Relaxed surfaces of Fe9Co7 (Pm-3m)

Miller indices refer to the conventional cell with roughly a = 5.7 Å. A slab's termination, or an adsorbate's site, needn't be the most stable one. Unless it was free, the lattice is the bulk crystal's, which may come from another functional.

A (110) slab (21 Co and 27 Fe atoms, net moment 115 μB), relaxed in r2SCAN+rVV10 with the first 16 atoms held:
48
Lattice="5.6586 0 0 0 8.0024 0 0 0 24.1464" pbc="T T F"
Fe 1.417 0 11.078
Fe 4.242 0 11.078
Co 0 2.001 11.075
Co 2.829 2.001 11.075
Fe 1.417 4.001 11.071
Fe 4.242 4.001 11.071
Co 0 6.002 11.075
Co 2.829 6.002 11.075
Co 0 0 13.075
Co 2.829 0 13.075
Fe 1.417 1.997 13.075
Fe 4.242 1.997 13.075
Fe 0 4.001 13.075
Co 2.829 4.001 13.075
Fe 1.417 6.005 13.075
Fe 4.242 6.005 13.075
Fe 1.414 0 7.078
Fe 4.245 0 7.078
Co 2.829 2.001 7.145
Fe 1.416 4.001 7.079
Fe 4.243 4.001 7.079
Co 2.829 6.001 7.145
Co 0 2.007 7.153
Co 0 5.995 7.153
Fe 0 0 9.076
Co 2.829 0 9.081
Fe 1.42 2.004 9.062
Fe 4.239 2.004 9.062
Co 0 4.001 9.08
Co 2.829 4.001 9.077
Fe 1.42 5.998 9.062
Fe 4.239 5.998 9.062
Fe 1.41 0 15.087
Fe 4.248 0 15.087
Co 0 1.989 15.081
Co 2.829 2 15.066
Fe 1.411 4.001 15.085
Fe 4.247 4.001 15.085
Co 0 6.014 15.081
Co 2.829 6.002 15.066
Co 2.829 0 16.985
Co 0 4.001 16.998
Co 2.829 4.001 16.987
Fe 1.434 2.013 17.065
Fe 4.225 2.013 17.065
Fe 1.434 5.989 17.065
Fe 4.225 5.989 17.065
Fe 0 0 17.178

A (210) slab (35 Co and 45 Fe atoms, net moment 193.5 μB), relaxed in r2SCAN+rVV10 with the first 32 atoms held:
80
Lattice="5.6586 0 0 0 12.6529 0 0 0 26.1635" pbc="T T F"
Co 0 0 10.866
Co 2.829 0 10.866
Co 0 6.326 10.866
Co 2.829 6.326 10.866
Fe 1.417 1.897 11.502
Fe 4.242 1.897 11.502
Fe 1.417 8.221 11.497
Fe 4.242 8.221 11.497
Co 0 3.796 12.131
Co 2.829 3.796 12.131
Fe 0 10.122 12.131
Co 2.829 10.122 12.131
Fe 1.417 5.695 12.761
Fe 4.242 5.695 12.761
Fe 1.417 12.024 12.765
Fe 4.242 12.024 12.765
Co 0 1.265 13.396
Co 2.829 1.265 13.396
Co 0 7.592 13.396
Co 2.829 7.592 13.396
Fe 1.417 3.16 14.028
Fe 4.242 3.16 14.028
Fe 1.417 9.489 14.032
Fe 4.242 9.489 14.032
Fe 0 5.061 14.662
Co 2.829 5.061 14.662
Co 0 11.388 14.662
Co 2.829 11.388 14.662
Fe 1.417 0.634 15.291
Fe 4.242 0.634 15.291
Fe 1.417 6.962 15.295
Fe 4.242 6.962 15.295
Fe 0 7.408 7.096
Co 0 1.237 7.188
Co 2.829 1.279 7.179
Co 2.829 7.648 7.19
Fe 1.408 3.129 7.728
Fe 4.251 3.129 7.728
Fe 1.4 9.455 7.728
Fe 4.259 9.455 7.728
Co 2.829 5.042 8.346
Co 0 5.055 8.365
Co 0 11.383 8.359
Co 2.829 11.354 8.353
Fe 1.426 0.614 8.938
Fe 4.232 0.614 8.938
Fe 1.426 6.936 8.954
Fe 4.232 6.936 8.954
Fe 0 2.526 9.621
Co 2.829 2.531 9.623
Co 0 8.838 9.603
Co 2.829 8.862 9.62
Fe 1.421 4.438 10.208
Fe 4.237 4.438 10.208
Fe 1.415 10.764 10.202
Fe 4.243 10.764 10.202
Co 0 2.517 15.936
Co 2.829 2.52 15.937
Co 0 8.844 15.937
Co 2.829 8.846 15.939
Fe 1.415 4.422 16.548
Fe 4.243 4.422 16.548
Fe 1.416 10.748 16.55
Fe 4.242 10.748 16.55
Fe 0 0.016 17.208
Co 2.829 0.025 17.193
Co 0 6.35 17.199
Co 2.829 6.348 17.198
Fe 1.422 1.917 17.887
Fe 4.236 1.917 17.887
Fe 1.416 8.236 17.878
Fe 4.242 8.236 17.878
Co 0 3.852 18.369
Co 2.829 3.859 18.373
Co 0 10.165 18.373
Co 2.829 10.169 18.366
Fe 1.412 5.672 19.004
Fe 4.246 5.672 19.004
Fe 1.417 12.003 19.004
Fe 4.241 12.003 19.004

A (100) slab (14 Co and 18 Fe atoms, net moment 77.9 μB), relaxed in r2SCAN+rVV10 with the first 16 atoms held:
32
Lattice="5.6586 0 0 0 5.6586 0 0 0 24.0449" pbc="T T F"
Fe 0 0 9.899
Co 2.829 0 9.899
Co 0 2.829 9.899
Co 2.829 2.829 9.899
Fe 1.417 1.417 11.316
Fe 4.242 1.417 11.316
Fe 1.417 4.242 11.316
Fe 4.242 4.242 11.316
Co 0 0 12.729
Co 2.829 0 12.729
Co 0 2.829 12.729
Co 2.829 2.829 12.729
Fe 1.417 1.417 14.141
Fe 4.242 1.417 14.141
Fe 1.417 4.242 14.141
Fe 4.242 4.242 14.141
Co 2.829 0 7.144
Co 0 2.829 7.144
Co 2.829 2.829 7.147
Co 0 0 7.151
Fe 1.417 1.417 8.427
Fe 4.242 1.417 8.427
Fe 1.417 4.242 8.427
Fe 4.242 4.242 8.427
Fe 0 0 15.598
Co 2.829 0 15.589
Co 0 2.829 15.589
Co 2.829 2.829 15.586
Fe 1.41 1.41 16.936
Fe 4.248 1.41 16.936
Fe 1.41 4.248 16.936
Fe 4.248 4.248 16.936

A (211) slab (35 Co and 45 Fe atoms, net moment 193.6 μB), relaxed in r2SCAN+rVV10 with the first 32 atoms held:
80
Lattice="8.0024 0 0 0 9.8009 0 0 0 24.5414" pbc="T T F"
Co 2.001 0 10.539
Co 6.002 0 10.539
Fe 1.997 2.449 10.537
Fe 6.005 2.449 10.537
Co 2.001 4.9 10.539
Co 6.002 4.9 10.539
Fe 2.004 7.352 10.541
Fe 5.998 7.352 10.541
Fe 0 0.818 11.69
Fe 4.001 0.813 11.694
Co 0 3.267 11.694
Fe 4.001 3.267 11.694
Fe 0 5.716 11.698
Fe 4.001 5.721 11.694
Co 0 8.167 11.694
Co 4.001 8.167 11.694
Co 2.001 1.633 12.849
Co 6.002 1.633 12.849
Co 2.001 6.534 12.849
Co 6.002 6.534 12.849
Fe 2.004 8.983 12.847
Fe 5.998 8.983 12.847
Fe 1.997 4.085 12.851
Fe 6.005 4.085 12.851
Fe 0 0 14.004
Co 4.001 0 14.004
Fe 4.001 2.449 14.008
Fe 0 2.454 14.004
Co 0 4.9 14.004
Co 4.001 4.9 14.004
Fe 0 7.347 14.004
Fe 4.001 7.352 14
Fe 4.001 9.737 7.09
Fe 0 2.376 7.165
Fe 4.001 2.381 7.188
Co 0 4.845 7.229
Co 4.001 4.846 7.228
Fe 4.001 7.242 7.17
Fe 0 7.281 7.162
Co 0 9.756 7.205
Fe 1.99 0.83 8.184
Fe 6.013 0.83 8.184
Co 2.001 3.266 8.221
Co 6.001 3.266 8.221
Fe 1.998 5.731 8.177
Fe 6.005 5.731 8.177
Co 2.008 8.172 8.224
Co 5.994 8.172 8.224
Co 0 1.636 9.395
Co 4.001 1.625 9.394
Fe 0 4.082 9.393
Fe 4.001 4.085 9.395
Fe 0 6.539 9.391
Co 4.001 6.53 9.401
Fe 0 8.993 9.386
Fe 4.001 8.989 9.376
Co 2.001 3.263 15.145
Co 6.002 3.263 15.145
Co 2.004 8.161 15.15
Co 5.999 8.161 15.15
Fe 2.006 0.811 15.156
Fe 5.997 0.811 15.156
Fe 2.005 5.714 15.151
Fe 5.998 5.714 15.151
Co 0 1.636 16.326
Co 4.001 1.62 16.329
Co 0 6.529 16.312
Fe 4.001 4.037 16.374
Fe 0 4.07 16.362
Fe 4.001 6.515 16.382
Fe 0 8.981 16.356
Fe 4.001 8.96 16.371
Co 2.005 0.047 17.326
Co 5.997 0.047 17.326
Co 2.002 4.947 17.316
Co 6.001 4.947 17.316
Fe 1.996 2.531 17.38
Fe 6.006 2.531 17.38
Fe 1.963 7.425 17.4
Fe 6.039 7.425 17.4
